Relaxed structures: amorphous SiO2/HfO2 with an oxide layer of 75% C and 25% Sc

Each slab has the added oxide between SiO2 below and HfO2 above. Learned potentials melted, quenched and relaxed it. DFT then relaxed only its middle, for up to 12 steps.

A slab (C6Hf24O111Sc2Si24), relaxed in r2SCAN:
167
Lattice="10.5 0 0 0 10.5 0 0 0 30" pbc="T T F"
O 8.546 9.016 5.18
O 9.991 1.163 5.377
O 8.214 6.169 5.41
O 1.482 3.083 5.805
O 9.409 3.753 5.822
Si 7.879 7.685 5.943
Si 9.007 10.452 5.931
O 6.736 4.058 6.006
O 7.59 0.715 6.148
O 2.165 5.665 6.089
O 6.249 7.796 6.099
Si 10.462 2.546 6.166
Si 8.198 4.75 6.253
O 4.088 3.887 6.426
O 3.49 7.952 6.392
Si 2.477 4.132 6.573
O 5.176 10.099 6.615
Si 4.969 8.501 6.837
Si 2.273 7.023 6.987
O 0.841 7.789 7.036
Si 5.566 3.624 7.054
Si 6.334 0.602 7.167
O 9.816 9.944 7.256
O 5.664 2.043 7.367
O 8.616 7.689 7.381
O 10.492 2.224 7.749
Si 10.016 8.405 7.757
O 8.33 4.993 7.869
O 2.137 4.033 8.158
O 4.992 8.235 8.425
O 6.987 0.029 8.532
O 5.89 4.426 8.453
O 2.608 6.528 8.512
O 1.416 0.465 9.07
Si 0.221 1.541 9.15
Si 7.31 4.896 9.133
Si 2.167 5.174 9.292
O 10.302 8.175 9.326
O 9.31 0.909 9.492
O 2.78 8.965 9.812
Si 7.955 0.159 9.865
Si 4.348 8.609 9.851
O 7.347 6.265 10.037
O 7.493 3.579 10.107
O 0.798 5.128 10.172
O 0.701 2.543 10.308
O 3.293 4.837 10.406
Si 1.923 10.201 10.403
O 4.458 7.203 10.619
O 8.4 9.281 10.589
O 5.077 9.877 10.595
Si 9.903 8.644 10.845
O 7.352 1.077 11.034
O 5.165 2.184 10.976
Si 6.761 2.57 11.176
Si 0.542 3.862 11.186
O 0.613 9.715 11.231
O 2.933 0.643 11.281
Si 4.202 5.767 11.302
Si 4.556 0.716 11.433
O 5.657 5.079 11.488
Si 6.83 6.219 11.59
O 9.59 3.871 11.827
O 9.82 7.57 12.016
O 1.632 3.745 12.407
O 6.19 7.435 12.497
O 7.979 5.668 12.56
O 7.234 3.095 12.669
O 3.808 6.176 12.833
O 5.005 0.601 12.989
Si 8.462 4.117 12.96
Si 4.824 7.298 13.409
O 1.057 5.592 13.525
C 1.531 4.386 13.609
Sc 9.791 6.437 13.653
O 4.116 8.666 13.752
O 10.434 1.538 14.04
O 9.12 4.522 14.337
O 1.907 3.821 14.607
Hf 4.769 10.284 14.696
O 5.368 6.687 14.881
C 0.383 1.603 15.092
O 9.715 7.831 15.214
O 3.169 0.591 15.401
O 6.108 1.151 15.686
C 5.536 7.374 15.97
O 5.627 8.636 15.999
O 0.782 1.61 16.199
C 9.944 7.99 16.442
C 6.063 2.047 16.562
O 10.288 9.182 16.889
O 4.863 2.498 17.028
O 5.604 6.655 17.024
Hf 3.033 1.445 17.118
O 1.682 5.621 17.107
O 7.017 2.59 17.164
O 2.461 3.493 17.283
O 9.836 7.038 17.288
C 1.876 4.539 17.665
O 4.296 0.032 17.88
O 1.786 0.783 18.642
Hf 0.361 9.78 18.739
O 1.791 8.188 18.766
O 7.032 4.652 18.863
Sc 0.48 6.565 18.897
O 7.015 8.157 18.884
Hf 5.747 3.05 18.978
O 1.398 4.515 18.968
Hf 5.875 6.381 18.999
O 6.432 1.095 19.205
Hf 5.523 9.736 19.185
O 9.284 0.263 19.325
O 4.515 4.911 19.494
O 4.537 7.79 19.546
O 3.873 2.512 19.676
O 10.037 8.322 19.837
O 9.37 6.036 20.099
Hf 8.045 1.199 20.447
O 9.2 2.833 20.357
Hf 2.798 4.389 20.427
Hf 2.824 8.242 20.436
Hf 2.702 1.065 20.456
Hf 8.243 4.491 20.497
Hf 8.231 7.966 20.462
O 4.093 10.046 20.578
O 1.975 6.327 20.826
O 6.658 2.959 20.914
O 6.865 6.366 20.914
O 7.071 9.75 20.949
O 1.516 9.866 20.902
O 1.716 2.782 21.034
O 2.813 1.075 22.583
O 8.066 1.077 22.592
O 2.812 4.579 22.585
O 8.062 4.58 22.592
O 2.814 8.078 22.583
O 8.065 8.076 22.591
O 0.286 1.083 22.783
O 5.538 1.085 22.783
O 0.284 4.582 22.78
O 5.537 4.584 22.783
O 0.287 8.081 22.782
O 5.538 8.084 22.785
Hf 1.4 2.833 23.068
Hf 6.652 2.833 23.075
Hf 1.401 6.332 23.068
Hf 6.652 6.333 23.077
Hf 1.402 9.832 23.068
Hf 6.653 9.833 23.076
Hf 4.065 1.081 24.168
Hf 9.318 1.082 24.175
Hf 4.065 4.582 24.169
Hf 9.318 4.581 24.174
Hf 4.065 8.082 24.17
Hf 9.317 8.081 24.174
O 2.77 2.83 24.538
O 8.022 2.833 24.548
O 2.772 6.333 24.54
O 2.772 9.83 24.541
O 8.024 9.829 24.549
O 5.211 2.832 24.596
O 10.463 2.833 24.596
O 5.212 6.332 24.597
O 8.023 6.334 24.55
O 10.465 6.331 24.595
O 5.212 9.834 24.596
O 10.464 9.833 24.595

A slab (C6Hf24O111Sc2Si24), relaxed in r2SCAN:
167
Lattice="10.5 0 0 0 10.5 0 0 0 30" pbc="T T F"
O 1.194 2.421 5.179
O 9.444 0.815 5.538
O 3.773 2.955 5.604
O 1.853 4.984 5.561
O 1.628 7.661 5.656
O 5.391 8.342 5.812
O 7.312 9.922 5.837
Si 2.246 3.444 5.896
O 3.962 6.274 5.883
O 5.031 0.62 5.953
Si 0.433 1.247 6
O 1.341 10.381 5.957
O 9.752 8.802 6.127
Si 2.404 6.354 6.251
O 6.418 5.698 6.383
Si 0.856 8.887 6.395
Si 5.823 9.786 6.426
Si 8.786 10.09 6.39
Si 4.861 2.137 6.511
O 6.269 3.005 6.523
Si 5.295 6.881 6.526
Si 6.443 4.4 7.376
O 0.125 1.775 7.504
O 2.088 3.343 7.495
O 2.34 6.485 7.88
O 1.108 8.76 7.992
O 8.699 10.322 8.005
O 4.353 1.982 8.062
O 5.27 7.155 8.128
O 5.719 9.681 8.055
O 5.158 4.375 8.371
O 7.704 4.504 8.407
Si 0.986 2.712 8.484
Si 1.553 7.498 8.894
Si 5.941 8.342 8.984
O 0.121 3.906 9.131
O 7.601 8.336 9.264
Si 8.592 9.654 9.447
O 0.339 6.634 9.472
Si 4.451 1.392 9.64
O 1.217 1.65 9.708
Si 4.225 4.334 9.706
O 3.405 0.135 9.769
O 2.516 4.35 9.859
O 10.143 9.735 9.988
Si 7.819 4.354 10.065
Si 0.021 5.192 10.077
O 2.421 8.152 10.075
O 8.063 2.79 10.329
O 4.444 2.873 10.323
O 7.897 0.175 10.449
O 5.26 8.434 10.385
Si 0.44 0.53 10.644
O 9.03 5.275 10.591
O 5.576 0.812 10.655
O 4.386 5.617 10.672
Si 2.827 9.531 10.85
O 6.666 4.897 11.038
C 2.1 4.176 11.142
Si 8.323 1.503 11.262
O 0.994 4.845 11.387
O 1.572 10.304 11.525
O 9.908 1.373 11.575
Si 5.457 5.55 11.916
O 2.635 3.472 11.959
Si 5.215 8.526 12.005
O 3.677 9.043 12.144
Si 5.886 0.791 12.268
O 7.352 1.498 12.548
O 5.645 7.057 12.503
O 0.156 7.55 12.606
O 6.111 9.702 12.627
O 4.969 4.599 13.079
O 4.838 1.574 13.158
C 1.091 7.189 13.199
O 2.048 6.824 13.772
Hf 3.882 3.204 13.95
O 2.459 1.251 14.386
O 2.223 4 14.523
C 1.408 0.877 14.746
O 0.381 0.465 15.075
O 8.116 3.249 15.296
Sc 6.624 1.965 15.565
O 4.902 3.262 15.659
Sc 1.686 5.225 15.835
O 5.428 0.39 15.886
O 0.281 6.687 15.869
O 3.525 5.947 16.405
O 0.144 3.964 16.881
C 10.001 6.894 16.883
O 6.645 5.021 17.025
Hf 8.36 4.019 17.069
O 9.073 6.079 17.166
O 3.484 8.539 17.214
Hf 4.894 4.478 17.336
O 7.325 2.095 17.383
Hf 4.31 10.43 17.361
O 2.233 4.021 17.534
O 7.089 8.254 17.548
O 2.92 1.272 17.557
O 10.179 7.947 17.595
C 1.043 3.645 17.748
Si 3.433 7.002 17.661
O 4.667 6.383 18.542
O 1.995 6.764 18.452
C 7.203 7.56 18.465
O 0.391 0.002 18.661
O 0.727 2.983 18.797
O 5.575 0.214 18.897
O 5.264 3.28 18.903
Hf 1.11 8.757 18.889
O 8.42 3.632 19.131
Hf 1.821 1.193 19.314
Hf 7.016 1.956 19.373
O 7.258 6.888 19.419
O 2.868 9.863 19.484
O 8.474 1.533 20.535
O 3.237 4.927 20.454
O 3.351 1.604 20.587
Hf 9.79 3.021 20.645
Hf 1.739 6.293 20.569
Hf 4.971 6.693 20.639
O 0.627 8.028 20.603
Hf 4.558 10.307 20.641
Hf 4.37 3.355 20.738
O 3.253 7.578 20.689
O 0.689 1.671 21
O 5.679 8.553 21.026
O 5.786 1.531 21.074
O 0.472 4.809 21.072
O 5.785 4.865 21.144
O 9.802 3.166 22.749
O 4.551 6.667 22.749
O 9.801 6.668 22.748
O 4.551 10.165 22.748
O 9.801 10.168 22.747
O 4.552 3.164 22.751
O 1.83 3.159 22.945
O 7.079 3.16 22.946
O 1.829 6.657 22.945
O 7.08 6.658 22.947
O 1.829 10.159 22.945
O 7.079 10.159 22.944
Hf 0.716 1.409 23.234
Hf 5.966 1.408 23.233
Hf 0.717 4.909 23.233
Hf 5.967 4.91 23.234
Hf 0.717 8.409 23.231
Hf 5.967 8.409 23.233
Hf 3.302 3.158 24.335
Hf 8.553 3.159 24.335
Hf 3.302 6.658 24.334
Hf 8.553 6.659 24.333
Hf 3.303 10.157 24.333
Hf 8.553 10.159 24.334
O 4.598 1.41 24.705
O 9.848 1.414 24.707
O 4.597 4.913 24.706
O 9.848 4.914 24.703
O 4.598 8.413 24.706
O 9.848 8.414 24.704
O 2.157 1.408 24.759
O 7.407 1.409 24.758
O 2.156 4.907 24.759
O 7.407 4.909 24.762
O 2.157 8.407 24.757
O 7.408 8.409 24.759

A slab (C6Hf24O111Sc2Si24), relaxed in r2SCAN:
167
Lattice="10.5 0 0 0 10.5 0 0 0 30" pbc="T T F"
O 4.05 3.231 5.291
O 6.595 4.036 5.364
O 1.349 4.02 5.544
O 7.47 6.649 5.554
O 6.12 1.372 5.701
O 5.039 7.69 5.709
O 3.249 5.728 5.774
Si 5.555 2.891 5.876
O 6.96 9.418 5.911
Si 2.902 4.169 6.024
O 9.084 4.483 5.962
Si 7.578 5.099 6.128
Si 6.583 7.89 6.191
O 8.576 0.774 6.382
Si 0.034 3.964 6.528
Si 3.808 7.034 6.538
Si 7.029 0.372 6.637
O 2.605 8.134 6.648
O 0.008 2.388 6.916
O 0.534 10.145 6.88
Si 9.966 0.881 7.193
O 5.448 2.96 7.482
Si 1.488 8.949 7.534
O 2.979 3.756 7.615
O 0.316 5.029 7.72
O 6.995 5.216 7.663
O 6.71 7.757 7.815
O 4.504 6.445 7.912
O 0.514 7.755 8.09
O 6.599 0.377 8.261
Si 4.164 3.02 8.439
Si 6.077 6.374 8.382
O 2.411 9.719 8.619
O 9.461 0.794 8.722
Si 0.559 6.25 8.731
O 3.743 1.508 8.848
Si 2.54 0.599 9.483
O 1.958 6.065 9.552
O 1.208 1.53 9.669
O 9.826 6.316 9.762
Si 6.563 10.487 9.825
O 4.431 3.705 9.917
O 6.407 6.242 9.95
Si 10.144 1.331 10.086
O 5.193 9.696 10.193
O 7.781 9.529 10.298
O 6.817 1.432 10.564
O 9.264 2.617 10.573
O 3.059 8.052 10.861
O 2.887 0.062 10.953
O 7.02 3.974 11.082
Si 2.325 6.629 11.05
O 9.978 0.214 11.231
Si 3.965 9.358 11.234
Si 7.775 2.549 11.269
Si 7.044 5.604 11.312
Si 9.842 6.726 11.333
Si 4.291 3.256 11.448
Si 8.8 9.637 11.553
O 9.549 8.248 11.726
O 8.546 5.894 11.837
O 0.889 6.533 11.839
O 3.378 5.789 11.902
O 4.537 1.68 11.983
O 2.718 2.813 11.996
O 6.056 6.22 12.443
C 3.322 1.764 12.558
O 4.867 4.029 12.7
O 4.473 9.328 12.732
O 7.891 2.18 12.836
Si 4.615 5.618 12.942
O 8.007 10.062 12.887
O 2.934 1.102 13.502
Si 7.595 0.87 13.765
O 6.091 0.807 14.289
O 2.327 8.947 14.33
O 4.372 6.021 14.44
C 1.196 9.05 14.628
Hf 4.469 10.22 14.556
O 0.071 9.123 14.858
O 8.616 0.913 15.037
O 7.802 6.674 15.161
Sc 5.811 6.955 15.447
O 6.554 3.825 15.481
O 5.237 8.754 15.476
O 9.956 6.377 15.678
C 5.463 3.584 15.814
C 8.717 6.383 15.97
O 3.556 0.566 16.21
O 4.375 3.373 16.154
C 8.446 0.973 16.355
O 8.817 2.074 16.866
O 1.968 6.257 16.943
O 2.102 9.587 16.967
O 8.001 10.477 16.962
C 2.944 0.007 17.151
O 8.479 6.058 17.235
O 5.472 6.22 17.258
Hf 0.192 6.21 17.697
Hf 3.579 6.138 18.006
O 0.173 4.199 18.229
O 3.101 0.386 18.402
O 0.024 8.071 18.449
O 5.678 0.708 18.525
Hf 9.053 3.005 18.672
O 2.966 4.416 18.821
O 7.687 8.037 18.783
O 0.524 0.543 18.905
O 7.586 4.222 18.887
Hf 6.949 6.091 18.918
O 3.184 7.86 18.87
Hf 7.173 10.073 18.986
Hf 1.554 9.362 19.102
O 8.321 1.239 19.437
O 5.087 6.01 19.825
O 10.487 6.051 19.907
Hf 4.42 0.739 20.047
Hf 1.137 4.313 20.137
Hf 9.319 7.784 20.277
O 10.207 2.769 20.378
O 5.579 9.553 20.36
Hf 9.922 0.628 20.519
O 5.193 2.528 20.47
Hf 4.158 4.169 20.475
Sc 4.305 8.045 20.518
O 7.837 6.361 20.733
O 0.279 9.248 20.735
O 8.277 9.63 20.741
O 2.927 9.664 20.735
O 2.533 2.856 20.836
O 2.552 5.733 20.901
O 3.913 0.84 22.469
O 9.162 0.84 22.462
O 3.91 4.336 22.469
O 9.16 4.337 22.464
O 3.908 7.834 22.463
O 9.157 7.835 22.457
O 1.383 0.839 22.663
O 6.63 0.835 22.659
O 1.38 4.337 22.663
O 6.629 4.334 22.662
O 1.377 7.837 22.652
O 6.628 7.836 22.652
Hf 7.746 2.586 22.946
Hf 2.494 6.088 22.947
Hf 7.744 6.086 22.941
Hf 2.494 9.586 22.945
Hf 7.744 9.585 22.939
Hf 2.497 2.589 22.953
Hf 10.407 0.836 24.05
Hf 5.157 7.834 24.047
Hf 10.405 7.836 24.044
Hf 5.158 0.833 24.054
Hf 5.158 4.335 24.055
Hf 10.405 4.337 24.052
O 3.86 2.589 24.433
O 9.108 2.588 24.424
O 3.858 6.089 24.424
O 9.107 6.091 24.42
O 3.86 9.584 24.419
O 9.109 9.587 24.414
O 1.051 2.587 24.477
O 6.303 2.583 24.473
O 1.05 6.089 24.471
O 6.302 6.087 24.469
O 1.052 9.583 24.469
O 6.303 9.582 24.469

A slab (C6Hf24O111Sc2Si24), relaxed in r2SCAN:
167
Lattice="10.5 0 0 0 10.5 0 0 0 30" pbc="T T F"
O 5.556 5.339 5.317
O 2.915 6.08 5.343
O 4.749 7.971 5.437
O 3.831 10.454 5.356
O 6.627 9.704 5.46
O 1.243 9.675 5.591
Si 4.431 6.442 5.822
O 7.293 3.114 5.869
O 9.223 9.119 5.859
Si 5.069 9.499 5.896
O 1.045 4.351 5.977
O 0.517 7.113 5.976
Si 2.395 0.167 6.154
O 1.891 1.73 6.209
Si 1.555 5.878 6.233
O 9.864 2.401 6.28
Si 6.113 4.17 6.315
Si 0.204 8.68 6.367
Si 7.862 9.688 6.537
Si 0.844 2.901 6.714
Si 8.362 2.306 6.846
O 4.822 3.277 6.787
O 8.015 0.734 7.025
O 4.457 6.346 7.436
O 5.171 9.845 7.495
O 2.683 10.059 7.641
O 6.718 4.893 7.654
O 1.917 5.953 7.814
O 7.599 8.615 7.752
O 0.293 8.938 7.974
O 8.348 3.036 8.317
O 0.941 3.118 8.327
Si 4.509 2.993 8.367
Si 3.371 5.82 8.499
Si 4.021 10.445 8.476
O 3.85 1.557 8.566
Si 7.117 3.914 8.897
O 3.652 4.265 8.916
O 5.885 2.921 9.202
O 8.656 6.837 9.209
Si 7.473 7.995 9.232
O 5.985 7.39 9.449
Si 0.383 9.202 9.56
Si 0.515 3.279 9.893
O 3.635 6.553 9.938
O 4.417 9.87 9.876
O 9.716 10.288 9.893
O 0.121 4.918 10.135
O 1.692 10.067 10.058
O 7.522 4.55 10.293
Si 9.793 6.391 10.32
O 0.262 7.733 10.314
O 9.743 2.419 10.452
O 7.554 8.99 10.524
O 1.772 2.387 10.612
Si 4.989 7.082 10.696
Si 9.625 0.918 11.075
Si 1.825 0.811 11.15
Si 4.418 9.857 11.479
Si 7.41 5.408 11.645
O 5.939 6.123 11.649
O 8.81 6.287 11.653
O 4.435 8.239 11.725
O 3.192 0.36 11.941
O 8.261 0.668 11.864
Si 7.336 9.818 11.92
O 0.452 0.691 12.028
O 5.812 10.415 12.04
O 1.185 6.375 12.598
O 7.536 4.507 13
C 1.667 5.395 12.985
O 7.691 8.915 13.182
O 2.167 4.426 13.378
C 8.502 4.835 13.937
O 9.564 4.278 13.965
O 8.084 5.784 14.743
Sc 8.043 7.855 14.774
O 3.311 10.25 14.777
C 2.861 0.807 14.912
O 2.415 1.884 15.075
O 5.195 4.451 15.291
O 5.494 2.181 15.393
C 5.801 3.391 15.604
O 0.84 6.174 15.727
O 6.549 7.591 15.956
O 9.467 8.547 15.99
C 1.355 5.205 16.059
O 0.435 0.403 16.24
O 6.917 3.577 16.339
O 1.958 4.254 16.388
Hf 6.404 5.778 16.596
O 3.342 7.404 16.775
Si 9.812 9.877 16.78
O 8.476 0.338 17.008
Sc 6.824 1.607 16.996
Hf 0.836 2.227 16.96
O 9.913 3.567 16.974
C 2.99 8.412 17.192
O 2.555 9.443 17.557
O 8.045 5.787 17.788
O 2.373 1.97 18.2
O 5.276 5.761 18.155
O 5.32 1.81 18.327
O 10.252 9.365 18.358
O 7.82 2.244 18.649
O 4.954 9.479 18.63
O 10.371 1.875 18.73
Hf 9.01 4.089 18.707
O 10.287 5.801 18.759
Hf 3.804 0.556 18.921
Hf 8.807 7.381 18.889
O 7.792 9.148 18.857
Hf 8.727 0.453 19.208
O 7.262 4.229 19.923
O 1.973 7.5 19.893
O 2.073 4.049 20.023
O 2.099 0.303 20.131
Hf 6.205 2.393 20.146
Hf 5.748 5.669 20.08
O 7.265 7.117 20.079
Hf 6.157 9.013 20.125
Hf 1.186 2.286 20.186
Hf 1.092 5.732 20.233
Hf 0.935 9.152 20.202
O 7.171 0.507 20.431
O 10.057 3.85 20.529
O 4.669 0.741 20.649
O 4.839 3.895 20.643
O 9.949 7.617 20.593
O 10.045 0.31 20.695
O 4.842 7.467 20.667
O 0.7 2.215 22.271
O 5.95 2.215 22.269
O 0.701 5.715 22.273
O 5.951 5.716 22.271
O 0.704 9.21 22.276
O 5.952 9.213 22.272
O 3.424 2.223 22.465
O 8.673 2.214 22.463
O 3.422 5.725 22.467
O 8.674 5.718 22.467
O 3.424 9.22 22.466
O 8.675 9.214 22.466
Hf 4.539 0.471 22.753
Hf 9.789 0.465 22.754
Hf 4.538 3.973 22.753
Hf 9.789 3.966 22.754
Hf 4.541 7.472 22.755
Hf 9.793 7.466 22.758
Hf 1.953 2.221 23.855
Hf 7.201 2.214 23.854
Hf 1.953 5.721 23.859
Hf 7.204 5.715 23.856
Hf 1.956 9.219 23.86
Hf 7.205 9.214 23.856
O 0.658 0.471 24.228
O 5.906 0.469 24.227
O 0.657 3.971 24.229
O 5.907 3.969 24.227
O 0.662 7.466 24.234
O 5.912 7.466 24.229
O 3.099 0.472 24.277
O 8.349 0.465 24.278
O 3.1 3.972 24.279
O 8.349 3.963 24.277
O 3.105 7.473 24.286
O 8.354 7.466 24.284

A slab (C6Hf24O111Sc2Si24), relaxed in r2SCAN:
167
Lattice="10.5 0 0 0 10.5 0 0 0 30" pbc="T T F"
O 7.792 6.409 5.357
O 9.318 0.576 5.471
O 4.4 3.028 5.547
O 6.5 4.325 5.51
O 5.131 6.697 5.465
O 0.735 9.336 5.495
O 9.634 3.344 5.641
O 1.735 3.892 5.732
O 7.236 1.981 5.796
O 10.344 5.91 5.848
O 2.828 7.731 5.754
Si 6.416 5.857 5.932
Si 8.843 1.992 6.131
Si 5.953 2.95 6.112
O 9.013 8.357 6.111
Si 9.833 9.723 6.207
Si 0.259 4.372 6.251
Si 9.035 6.769 6.312
Si 2.049 9.017 6.352
Si 3.193 3.701 6.46
O 2.794 10.474 6.46
Si 3.943 6.858 6.568
O 3.531 5.275 6.941
O 3.059 2.506 7.583
O 6.294 5.914 7.561
O 9.304 1.963 7.7
O 5.747 2.725 7.701
Si 2.815 0.906 7.812
O 4.352 7.884 7.804
O 1.593 8.544 7.835
O 9.842 10.011 7.807
O 0.318 4.396 7.879
O 8.743 6.346 7.885
Si 10.226 0.905 8.534
O 1.346 0.961 8.503
O 3.918 0.04 8.697
Si 7.461 5.685 8.663
O 7.516 4.09 8.98
Si 4.236 8.946 9.04
Si 6.227 3.12 9.185
O 1.29 6.427 9.293
Si 0.531 5.007 9.357
Si 1.591 8.008 9.355
O 5.622 8.858 9.822
O 6.526 1.76 10
O 3.058 8.331 9.969
O 9.738 0.962 10.066
O 5.161 3.958 10.101
O 7.499 6.5 10.051
O 1.508 3.994 10.199
O 9.691 5.147 10.261
O 0.547 8.768 10.302
O 7.929 9.574 10.736
Si 8.725 6.133 11.108
Si 6.43 9.127 11.181
Si 8.947 0.234 11.265
Si 6.48 1.442 11.605
Si 4.903 3.949 11.72
O 9.493 7.381 11.729
Si 1.843 4.188 11.766
Si 0.104 8.537 11.873
O 5.796 10.485 11.883
O 3.333 3.684 11.997
O 8.037 1.323 12.065
O 6.383 7.838 12.158
O 5.727 2.677 12.331
O 7.878 5.51 12.337
O 9.971 9.999 12.282
O 5.292 5.369 12.378
O 1.505 8.213 12.681
O 0.954 4.877 12.75
Si 6.533 6.341 12.812
O 0.507 8.192 13.78
O 9.441 2.957 13.889
O 6.626 6.538 14.396
O 2.533 10.372 14.361
C 8.627 3.499 14.492
C 3.582 9.996 14.712
O 3.085 6.347 14.766
O 4.618 9.615 15.044
O 7.781 4.038 15.108
Sc 0.606 9.37 15.357
C 3.96 6.399 15.505
C 3.793 3.239 15.694
O 0.176 0.812 15.913
Sc 7.09 5.999 16.163
O 9.168 6.116 16.244
O 2.634 3.329 16.344
O 4.849 6.465 16.266
O 9.402 8.34 16.347
O 4.918 3.486 16.353
O 1.87 8.623 16.503
C 10.438 1.646 16.806
O 9.425 2.407 16.792
C 9.638 7.132 16.786
O 0.735 1.748 17.877
O 7.167 4.824 17.915
O 10.238 7.111 17.955
O 7.1 7.465 17.985
O 3.663 4.82 18.247
O 7.181 10.017 18.204
O 3.824 10.062 18.167
O 3.746 2.273 18.348
O 7.102 2.345 18.286
O 0.182 4.415 18.285
Hf 2.09 3.546 18.355
Hf 5.354 3.561 18.402
Hf 8.783 3.6 18.443
O 3.806 7.583 18.392
Hf 2.167 8.867 18.426
O 0.191 9.731 18.399
Hf 5.453 8.893 18.627
Hf 8.868 8.923 18.598
Hf 7.169 0.968 19.731
Hf 0.216 5.957 19.739
Hf 3.669 6.128 19.742
Hf 7.154 6.207 19.682
Hf 0.304 0.8 19.771
Hf 3.732 0.926 19.768
O 5.499 5.064 19.886
O 8.836 5.057 19.919
O 9.069 2.35 20.026
O 1.941 4.979 20.004
O 1.759 7.5 20.016
O 2.038 10.261 20.009
O 8.919 10.356 20.031
O 1.861 2.294 20.132
O 8.88 7.612 20.134
O 5.476 10.286 20.07
O 5.446 2.316 20.216
O 5.579 7.616 20.197
O 0.189 1.181 21.843
O 3.686 1.183 21.843
O 7.188 1.183 21.845
O 0.189 6.433 21.835
O 3.69 6.434 21.835
O 7.191 6.434 21.837
O 0.19 3.708 22.033
O 3.686 3.708 22.03
O 7.188 3.71 22.032
O 0.189 8.96 22.032
O 3.694 8.961 22.032
O 7.192 8.963 22.029
Hf 1.937 2.591 22.325
Hf 5.437 2.594 22.322
Hf 8.938 2.594 22.324
Hf 1.941 7.845 22.315
Hf 5.442 7.845 22.316
Hf 8.939 7.845 22.318
Hf 0.19 5.181 23.42
Hf 3.688 5.181 23.418
Hf 7.189 5.182 23.42
Hf 0.19 10.428 23.427
Hf 3.692 10.429 23.426
Hf 7.191 10.429 23.426
O 1.937 1.222 23.801
O 5.434 1.226 23.799
O 8.941 1.224 23.799
O 1.94 4.032 23.85
O 5.437 4.036 23.844
O 8.938 4.034 23.847
O 1.938 6.474 23.788
O 5.439 6.477 23.79
O 8.942 6.475 23.792
O 1.942 9.28 23.846
O 5.444 9.282 23.848
O 8.938 9.28 23.851
